Crystal record: Hf7Mn2 (C2/m)

Hf7Mn2 was modelled from Ti7Mn2 (C2/m; itself a constructed crystal) by replacing Ti by Hf.

How was it computed?
r2SCAN: meta-GGA DFT (VASP), gave the structure
PBEsol: plane-wave DFT (VASP), relaxed for itself
PET-OMat-S: machine-learned potential, relaxed for itself

Computing times, on virtual CPUs of a shared AMD EPYC server
Method | k-points | One run
r2SCAN (VASP) | 11×11×4 | not given
r2SCAN (GPAW) | 11×11×4 | 14 min on 8 CPUs
PBEsol (VASP) | 11×11×4 | not given
TM (VASP) | 11×11×4 | not given
PET-OMat-S | n/a | under 1 s on 1 CPU
One run is the wall time to compute the 9-atom cell from scratch, at fixed geometry with those k-points, plus any analysis of its bands, orbitals and charges, which differs between methods.

The properties listed below are for a state with no moment on Mn. The formation energy's elemental references include antiferromagnetic fcc Mn. The density of states is a broadened average over interpolated bands, and can be 20% or more from the value at the Fermi level itself.

Where are the atoms?
The crystal is monoclinic (C2/m). Its primitive cell in fractional coordinates:
a, b, c = 5.68, 5.68, 10.396 Å; α, β, γ = 108.33°, 108.33°, 33.18°
Hf 0 0 0
Hf 0.0266 0.0266 0.3149
Hf 0.9734 0.9734 0.6851
Hf 0.3062 0.3062 0.1257
Hf 0.6938 0.6938 0.8743
Hf 0.3233 0.3233 0.4223
Hf 0.6767 0.6767 0.5777
Mn 0.3366 0.3366 0.7832
Mn 0.6634 0.6634 0.2168

What does the calculation predict?
Formation energy (eV/atom): r2SCAN gives 0.008, PBEsol gives −0.072, PET-OMat-S gives −0.066
Volume per atom (Å³): r2SCAN gives 19.27, PBEsol gives 18.69, PET-OMat-S gives 19.49
Bulk modulus (GPa): PET-OMat-S gives 117
Density of states at E_F (states/eV per atom): r2SCAN gives 0.69, PBEsol gives 0.78

It has no band gap in r2SCAN.

What is known of its stability?
At 0 K, PET-OMat-S finds no imaginary vibration in a supercell of 36 atoms.